Relaxed structures from a DFT study of BF3 adsorbed on bare monoclinic ZrO2(-111)

They can include metastable forms and reference structures, such as a clean host or a free molecule. Learned potentials proposed many of the starting structures, and made any amorphous part.

A slab (BF3O72Zr36), relaxed in r2SCAN+rVV10 with the first 36 atoms held:
112
Lattice="11.9703 0 0 -4.9808 11.1149 0 0 0 26" pbc="T T F"
O 8.003 3.232 5
O 2.352 6.937 5
O -3.298 10.642 5
O 10.682 0.442 5.446
O 5.032 4.147 5.446
O -0.619 7.852 5.446
O 4.436 0.532 5.537
O -1.214 4.237 5.537
O 5.106 7.942 5.537
O 8.232 0.659 5.926
Zr 9.528 2.347 5.899
O 2.582 4.364 5.926
Zr 3.877 6.052 5.899
O -3.069 8.069 5.926
Zr -1.773 9.757 5.899
O 1.8 2.027 6.142
O 8.12 5.732 6.142
O 2.47 9.437 6.142
Zr 3.832 2.599 6.155
Zr -1.819 6.304 6.155
Zr 4.501 10.009 6.155
Zr 6.307 0.128 6.431
Zr 0.589 0.353 6.428
Zr 0.657 3.833 6.431
Zr 6.909 4.058 6.428
Zr 6.976 7.538 6.431
Zr 1.258 7.763 6.428
O 5.876 2.143 6.948
O 0.226 5.848 6.948
O 6.546 9.553 6.948
O -0.562 2.257 7.149
O 5.758 5.962 7.149
O 0.108 9.667 7.149
O 8.593 3.098 7.498
O 2.943 6.803 7.498
O -2.708 10.508 7.498
O 3.772 2.953 8.141
O -1.88 6.659 8.13
O 4.442 10.349 8.138
O 6.698 0.203 8.512
O 1.044 3.917 8.513
O 7.351 7.626 8.511
O 0.246 0.308 8.732
O 6.558 4.01 8.738
O 0.916 7.71 8.738
Zr 5.545 2.063 9.041
Zr -0.109 5.773 9.049
Zr 6.21 9.48 9.047
O 4.258 0.468 9.198
O -1.397 4.176 9.211
O 4.921 7.88 9.249
Zr -0.278 2.289 9.289
Zr 6.042 5.998 9.311
Zr 0.396 9.69 9.293
Zr 8.614 3.611 9.51
Zr 2.968 7.288 9.536
Zr -2.677 11.026 9.51
O 9.731 1.72 9.581
O 4.085 5.418 9.6
O -1.56 9.136 9.594
Zr -2.855 7.542 9.742
Zr 8.451 0.127 9.751
Zr 2.795 3.833 9.77
O 1.783 1.899 10.085
O 8.094 5.602 10.069
O 2.468 9.272 10.095
O 7.296 1.983 10.289
O 1.638 5.684 10.302
O -4.002 9.396 10.287
O -1.112 6.659 10.638
O 4.569 2.926 10.662
O 5.254 10.385 10.659
O -0.278 2.745 11.315
O 6.034 6.452 11.346
O 0.424 10.195 11.309
O 8.903 3.632 11.644
O -2.386 11.042 11.638
O 8.115 0.061 11.839
O 3.267 7.283 11.762
O -3.193 7.47 11.847
O 2.494 3.777 11.884
Zr 1.429 1.851 12.388
Zr 7.698 2.06 12.37
Zr 7.737 5.538 12.378
Zr 1.958 5.767 12.425
Zr 2.117 9.235 12.379
Zr -3.591 9.493 12.362
Zr 4.555 3.188 12.643
Zr -1.178 7.002 12.621
O 0.844 7.58 12.582
Zr 5.185 10.76 12.636
O 0.251 0.176 12.701
O 6.56 3.838 12.715
O 0.041 5.23 12.727
O 5.776 1.483 12.854
Zr -1.208 3.549 12.9
O 6.445 8.977 12.853
Zr -0.517 10.911 12.915
Zr 5.203 7.366 12.972
O 9.56 1.666 13.273
O -1.746 9.074 13.269
O 4.006 9.241 13.326
O 3.321 1.696 13.355
O 4.012 5.211 13.386
O -2.352 5.449 13.357
O 0.347 2.713 13.797
O 6.731 6.423 13.808
O 1.019 10.041 13.806
B 3.648 5.579 14.722
F 2.184 5.808 14.65
F 4.183 6.901 14.953
F 3.948 4.71 15.702
